Relaxed structures from a DFT study of interstitial H near the interface of amorphous HfO2 on amorphous In3GaZn2O8

They can include metastable forms and reference structures, such as a clean host or a free molecule. Learned potentials proposed many of the starting structures, and made any amorphous part.

A periodic cell (Ga20HHf80In60O320Zn40, charge -1), relaxed in HSE06:
521
Lattice="11 11 0 -11 11 0 0 0 26.6804" pbc="T T T"
O -5.793 14.546 0.216
O 4.283 5.956 0.331
In -9.238 9.275 0.256
In 1.704 9.266 0.262
O 4.341 16.755 0.315
O -5.709 10.852 0.376
Zn -5.015 12.745 0.516
O 5.013 11.078 0.554
O -7.489 8.282 0.695
O 3.475 8.374 0.741
Ga 0.851 4.069 0.766
Ga 0.803 15.089 0.758
O -0.476 5.384 0.927
In -1.409 12.825 0.94
O -0.496 16.419 0.931
In -1.294 1.79 0.961
O 0.416 7.78 1.118
Zn 5.062 12.923 1.135
O 0.419 18.814 1.109
O -3.963 5.273 1.439
Zn 6.893 7.415 1.445
Zn -4.085 7.349 1.466
O -3.571 9.643 1.544
O 7.451 9.691 1.469
O -3.998 16.348 1.485
O -2.132 7.325 1.568
O -2.138 18.377 1.557
In -1.385 9.384 1.79
In -1.349 20.403 1.791
O 0.619 2.57 1.899
In -6.097 9.523 1.947
O 0.701 10.219 1.9
O -10.254 10.264 1.892
In -8.967 11.987 1.853
In 1.894 11.961 1.943
O 0.594 13.599 1.906
O 1.944 5.077 1.981
In 4.838 9.565 1.974
O 1.933 16.081 1.962
Zn -5.352 14.996 2.115
In 3.663 17.537 2.083
In 3.656 6.574 2.16
Zn 7.231 11.424 2.303
In -2.091 5.249 2.353
Ga 0.73 6.458 2.406
O -4.477 13.194 2.402
O 3.553 13.18 2.45
In -2.137 16.294 2.365
Ga 0.733 17.485 2.401
O -1.737 11.412 2.456
O 9.25 11.407 2.49
O -7.452 13.207 2.539
O 6.457 13.292 2.528
Zn 5.95 15.138 2.499
Zn -3.745 11.308 2.557
O -1.802 3.199 2.79
O -5.618 7.616 2.767
O 5.374 7.682 2.78
O -1.816 14.236 2.763
O -7.826 10.409 2.861
O 3.098 10.448 2.955
O 2.128 18.386 3.248
Zn 3.013 3.841 3.325
O 2.093 7.377 3.29
Zn 3.003 14.848 3.266
O 4.623 5.051 3.403
O 4.594 16.047 3.453
O -5.268 10.652 3.638
O 5.766 10.736 3.557
O -0.515 5.985 3.662
In 1.515 9.274 3.697
O -0.503 16.986 3.651
In 1.576 20.299 3.665
Zn -6.761 11.91 3.805
O -0.764 9.112 3.887
Zn 4.206 11.878 3.862
Zn -3.293 13.532 3.9
O -0.722 20.105 3.88
In 0.01 3.345 4.017
Zn 7.79 13.436 3.981
In -0.009 14.375 3.997
O -3.12 5.616 4.235
O 0.651 12.3 4.311
O -3.069 16.656 4.282
O 0.627 1.309 4.362
In -1.068 11.14 4.512
In 9.942 11.113 4.534
In 5.79 6.531 4.621
In -5.258 6.574 4.668
In -1.779 7.388 4.665
In -1.759 18.408 4.673
O 1.823 4.026 4.799
O 1.836 15.001 4.762
O -3.737 8.074 4.905
O 7.273 8.098 4.87
O -3.019 11.677 4.882
O 8.006 11.671 4.949
In 6.609 9.929 5.317
In -4.394 9.9 5.385
O -7.541 12.258 5.509
O 3.453 12.336 5.523
O -1.208 3.692 5.649
O -3.938 14.105 5.65
O 3.83 6.903 5.669
O -9.155 9.304 5.729
O 1.827 9.302 5.746
O 7.06 14.091 5.686
O -1.197 14.678 5.654
O 3.809 17.899 5.685
Ga -2.918 4.655 5.855
Ga -2.902 15.657 5.865
In 2.594 5.283 6.242
In 2.587 16.254 6.228
O 4.716 9.716 6.317
In -9.479 12.112 6.265
In 1.508 12.118 6.256
O -4.699 5.505 6.355
O -6.258 9.673 6.413
O -4.692 16.501 6.353
O -1.114 7.907 6.549
Ga -7.673 8.46 6.523
Ga 3.338 8.464 6.502
O -0.375 11.024 6.523
O 10.637 11.001 6.547
O -1.096 18.906 6.561
Ga -6.755 11.39 6.926
Ga 4.238 11.406 6.917
In -3.377 12.438 6.891
In 7.61 12.416 6.95
Zn -5.499 14.596 6.87
Zn 5.498 14.59 6.878
Zn 0.295 9.161 6.969
Zn 0.32 20.155 6.977
O -3.532 10.38 7.213
O 7.41 10.355 7.204
O -5.431 12.566 7.387
O 5.553 12.569 7.406
O 3.826 4.252 7.498
O -2.209 5.301 7.464
O 1.008 5.503 7.505
O 3.822 15.251 7.499
O -2.197 16.294 7.474
O 1.008 16.492 7.493
In -0.437 3.96 7.663
In -0.436 14.954 7.673
O 0.833 2.235 7.929
Ga -1.867 7.034 7.938
O -8.275 11.28 7.935
O 2.716 11.28 7.915
O 0.829 13.232 7.926
Ga -1.857 18.03 7.944
O -1.937 2.295 8.071
O -1.948 13.294 8.061
Zn -4.639 6.046 8.172
O 2.809 8.1 8.237
Zn -4.639 17.045 8.167
O 2.782 19.097 8.249
In -0.727 11.561 8.565
In 10.292 11.562 8.569
O 7.53 7.544 8.739
O -3.478 7.558 8.733
O -4.672 15.07 8.81
O 6.324 15.075 8.814
O 0.459 9.753 8.857
O 0.467 20.748 8.875
Zn 1.463 6.716 8.985
Zn 1.46 17.704 8.983
In -3.974 9.668 9.092
In 7.02 9.651 9.088
O -0.61 7.01 9.288
O -0.601 18.002 9.296
Zn -5.573 12.325 9.404
Zn 5.413 12.313 9.418
Zn -8.873 12.914 9.359
Zn 2.12 12.912 9.357
In 4.3 4.455 9.54
In -8.397 9.772 9.532
In 2.603 9.771 9.518
In 4.297 15.456 9.543
O -5.979 10.393 9.577
O 5.003 10.381 9.576
In -2.989 3.344 9.744
O -1.973 10.031 9.743
O 9.024 10.026 9.737
O 7.279 12.24 9.731
In -2.989 14.336 9.749
O -0.979 4.22 9.788
O -5.743 6.412 9.829
O 5.264 6.408 9.827
O -3.715 12.243 9.753
O -0.978 15.213 9.794
O -7.018 13.445 9.888
O 3.975 13.446 9.889
O 2.657 5.643 10.247
O 2.651 16.638 10.248
Ga -0.512 8.787 10.253
Ga -0.51 19.785 10.261
O -0.587 1.183 10.52
O -0.588 12.187 10.516
O 1.314 8.022 10.697
O 2.307 11.428 10.74
O 1.314 19.015 10.717
Ga -1.217 5.889 10.772
O -8.691 11.433 10.75
Ga -1.214 16.884 10.778
In -4.009 7.046 10.983
In 6.996 7.04 10.984
In 3.772 7.165 11.132
In 3.761 18.165 11.135
O 1.64 2.949 11.18
O -3.007 5.256 11.161
O -4.358 9.065 11.164
O 6.631 9.056 11.156
O 1.639 13.946 11.185
O -3.004 16.252 11.166
O -1.852 7.646 11.324
In -2.48 11.569 11.267
In 8.513 11.568 11.252
O -1.852 18.645 11.328
O -7.43 9.135 11.521
O 3.559 9.13 11.537
Ga -5.841 10.121 11.539
Ga 5.15 10.115 11.538
In -0.399 3.016 11.576
In -0.398 14.013 11.585
O -2.495 2.694 11.765
Zn -10.255 11.368 11.845
Zn 0.746 11.369 11.84
O -2.491 13.694 11.777
In -7.444 12.906 11.921
In 3.551 12.906 11.921
O 4.037 4.053 12.111
In 2.024 4.767 12.099
O -0.21 9.672 12.074
O 4.036 15.053 12.112
In 2.023 15.765 12.105
O -0.215 20.673 12.082
O -0.135 5.22 12.156
O -5.583 11.875 12.231
O 5.412 11.87 12.223
O -0.135 16.218 12.164
O -5.604 6.741 12.546
O 5.399 6.739 12.546
In 1.315 8.311 12.77
In 1.305 19.307 12.783
Zn -2.967 4.199 12.9
Zn -2.965 15.199 12.908
O -2.935 10.689 13.045
O 8.052 10.688 13.028
In -1.888 8.781 13.079
In -1.893 19.783 13.081
O -0.181 1.503 13.154
O 2.587 6.581 13.155
O -0.18 12.496 13.155
O 2.588 17.579 13.159
Ga 4.963 5.087 13.273
Ga 4.964 16.089 13.272
O -8.382 12.002 13.565
O 2.616 11.999 13.562
O -5.802 9.847 13.664
O 5.2 9.846 13.67
O -0.306 7.481 13.846
O -4.615 15.098 13.81
O 6.384 15.093 13.804
O 1.223 3.919 13.939
O 1.223 14.916 13.944
O -0.314 18.478 13.856
Zn -5.137 8.042 13.986
Zn 5.862 8.039 13.989
O -3.277 7.737 14.101
O 7.723 7.739 14.109
Hf -4.648 11.412 14.216
Hf 6.354 11.41 14.211
Zn -7.629 10.362 14.33
Zn 3.371 10.361 14.329
O -1.806 4.581 14.406
Hf -0.035 5.571 14.357
O -1.809 15.585 14.417
Hf -0.035 16.567 14.366
O -8.767 8.765 14.63
O 2.232 8.766 14.627
Hf 1.187 2.023 14.678
Zn -1.218 11.722 14.705
Zn 9.787 11.726 14.701
Hf 1.185 13.018 14.683
O 4.31 5.304 15.006
O 4.311 16.302 15.006
O -5.787 12.932 15.102
O 5.211 12.926 15.099
Hf 3.119 7 15.336
Hf 3.122 18 15.339
O -10.512 10.943 15.387
O 0.489 10.944 15.393
O -2.937 11.476 15.401
O 8.069 11.467 15.387
Zn -2.715 6.731 15.582
Zn -2.713 17.725 15.587
O -0.556 2.436 15.663
O -6.116 7.976 15.681
O 4.882 7.976 15.682
O -0.557 13.437 15.66
O 1.479 5.898 15.801
Hf -5.185 14.91 15.782
Hf 5.816 14.906 15.778
O 1.481 16.899 15.805
O -0.996 5.958 16.233
O -5.154 10.758 16.171
O 5.861 10.762 16.182
O -8.538 13.378 16.219
O 2.46 13.367 16.226
O -0.993 16.953 16.244
O -7.886 10.713 16.288
O 3.122 10.71 16.288
Hf -1.743 3.867 16.426
O -4.06 5.465 16.386
O -3.521 13.83 16.4
O 7.48 13.822 16.389
Hf -1.738 14.864 16.438
O -4.063 16.468 16.395
Hf -9.633 9.738 16.685
Hf 1.372 9.737 16.685
Hf -6.669 12.215 16.84
Hf 4.337 12.211 16.844
O -3.363 7.955 17.068
O 7.637 7.951 17.073
O 2.445 7.828 17.223
Hf -5.195 8.945 17.207
Hf 5.805 8.939 17.208
O 2.449 18.83 17.227
Hf -3.219 11.944 17.327
Hf 7.782 11.931 17.316
O -6.357 14.412 17.344
O 4.644 14.402 17.338
O -0.216 8.3 17.381
O -0.214 19.296 17.387
O 0.142 4.131 17.581
Hf 0.646 6.428 17.625
O 0.15 15.125 17.589
Hf 0.651 17.424 17.63
O -1.536 10.708 17.674
O 9.466 10.702 17.672
Hf 2.02 3.331 17.895
Hf 2.033 14.328 17.901
O -1.757 2.101 18.235
O -2.354 4.682 18.199
O -1.74 13.107 18.229
O -2.352 15.679 18.212
O -5.077 12.282 18.3
O 5.94 12.281 18.315
Hf -3.912 6.035 18.35
O -5.685 7.406 18.445
Hf -1.962 8.83 18.351
Hf -3.914 17.029 18.361
Hf -1.96 19.823 18.353
O 5.313 7.403 18.45
O -6.501 9.909 18.536
O 4.5 9.908 18.537
O -3.785 10.048 18.529
O 7.219 10.04 18.529
O -9.718 10.691 18.472
O 1.292 10.688 18.474
O 2.189 5.195 18.704
O -7.652 12.898 18.666
O 3.366 12.894 18.677
O 2.191 16.196 18.703
O 0.887 2.161 19.109
O 0.909 13.155 19.12
Hf -0.517 0.59 19.226
Hf -0.507 11.587 19.224
O -5.01 15.809 19.334
O 5.989 15.808 19.313
Hf -0.939 3.704 19.421
Hf -7.344 8.175 19.446
Hf -5.775 14.001 19.442
Hf 5.24 14.004 19.446
Hf -0.93 14.704 19.429
O -0.295 5.907 19.492
O -2.642 7.204 19.494
Hf 3.659 8.169 19.455
O -0.292 16.902 19.501
O -2.645 18.203 19.502
O 1.547 7.75 19.768
O 1.546 18.749 19.767
O -0.962 9.506 19.988
Hf -5.1 10.724 20.047
Hf 5.904 10.724 20.037
O -0.976 20.502 20.002
Hf -8.51 11.703 20.091
Hf 2.497 11.702 20.098
O -4.148 13.434 20.428
O 6.825 13.425 20.502
Hf 1.548 5.799 20.631
Hf 1.553 16.801 20.633
O -1.181 1.973 20.695
O -2.294 4.521 20.705
O 3.649 6.568 20.688
O 4.512 12.049 20.728
O -6.489 12.075 20.707
O -1.16 12.968 20.689
O -2.273 15.528 20.721
O 3.654 17.557 20.66
O -8.282 9.755 20.761
O 2.721 9.752 20.771
O -5.939 9.046 20.917
O 5.066 9.052 20.919
O 0.475 4.023 21.024
O -10.372 11.215 20.997
O 0.635 11.211 21.004
O 0.496 15.012 21.033
Hf -1.683 6.351 21.135
O 4.308 14.699 21.147
Hf -1.682 17.364 21.145
Hf 0.712 9.094 21.198
O -6.684 14.727 21.173
Hf 0.723 20.098 21.196
O -3.686 10.608 21.405
O 7.32 10.641 21.399
O 2.301 12.948 21.724
O -8.717 12.971 21.692
O 0.129 6.991 21.873
Hf -3.532 14.495 21.936
O 0.127 17.998 21.876
Hf 7.515 14.47 21.982
Hf 0.299 2.175 22.082
O -2.956 7.59 22.093
Hf 0.316 13.169 22.077
O -2.957 18.624 22.092
Hf 4.42 16.507 22.242
Hf 4.393 5.511 22.291
O -4.564 5.183 22.383
O -4.585 16.222 22.404
O 2.26 5.618 22.54
O 2.272 16.646 22.532
Hf -7.093 9.162 22.637
Hf 3.899 9.184 22.623
Hf -2.79 9.501 22.705
Hf 8.233 9.529 22.669
Hf -6.88 13.189 22.655
Hf 4.16 13.171 22.658
O 1.972 8.574 22.832
O -0.767 9.387 22.789
O 1.978 19.567 22.828
O -0.753 20.404 22.796
O -2.093 5.346 23.059
O -6.826 11.081 23.088
O 4.221 11.078 23.14
O -4.824 13.292 23.084
O -2.125 16.404 23.072
O 6.209 13.355 23.248
O -2.151 13.646 23.225
O -2.083 2.613 23.277
O -6.181 7.379 23.267
O 4.805 7.424 23.277
O 4.048 15.06 23.631
O 0.589 0.705 23.701
O 0.627 11.679 23.729
O -6.895 15.063 23.72
O 0.437 3.275 23.814
Hf -3.676 6.528 23.815
Hf 1.358 6.869 23.819
O 0.373 14.245 23.825
Hf -3.725 17.594 23.799
Hf 1.35 17.863 23.826
O -2.309 10.926 24.213
O 8.645 10.912 24.25
O -3.541 8.519 24.335
O 7.328 8.641 24.276
Hf -3.569 12.614 24.548
O -7.817 12.836 24.533
Hf -1.357 15.199 24.548
Hf -1.281 4.229 24.587
O 3.204 12.87 24.575
Hf -0.469 10.258 24.682
O -4.745 10.835 24.657
Hf 7.555 12.698 24.667
Hf -0.451 21.255 24.687
O -7.171 9.224 24.832
O -0.031 5.915 24.923
O 3.729 9.266 24.859
O -0.074 16.912 24.903
O -5.22 5.789 24.988
O 5.76 5.868 25.025
O 2.843 6.333 25.017
O 6.153 11.196 24.966
O 2.826 17.311 25.033
Hf 1.208 1.929 25.228
O 0.596 8.507 25.244
Hf -6.734 11.184 25.213
O 0.626 19.513 25.236
Hf 4.134 11.175 25.292
Hf 1.144 12.921 25.27
H -5.399 12.844 25.42
O -3.082 14.467 25.404
O -2.976 3.492 25.475
O -2.517 6.121 25.493
O -2.576 17.19 25.499
Hf -6.486 7.393 25.571
Hf 4.5 7.478 25.606
Hf 3.834 15.331 25.6
Hf 3.87 4.447 25.691
Hf -3.731 9.816 26.102
Hf 7.345 9.908 26.082
O -0.061 0.557 26.19
O -0.395 3.117 26.206
O -0.189 11.599 26.193
O -0.469 14.149 26.22
O -1.664 20.155 26.208
O 2.172 3.562 26.258
Zn -4.256 4.664 26.317
O -1.682 9.155 26.259
O 2.12 14.543 26.266
Zn -4.141 15.81 26.318
Hf -0.957 7.106 26.373
O 5.251 14.174 26.386
Hf -0.95 18.112 26.366
O -8.495 11.286 26.498
O 2.352 11.336 26.504
O -4.894 8.19 26.563
O 6.063 8.351 26.561
O -3.149 11.983 26.577
O 8.012 11.959 26.62
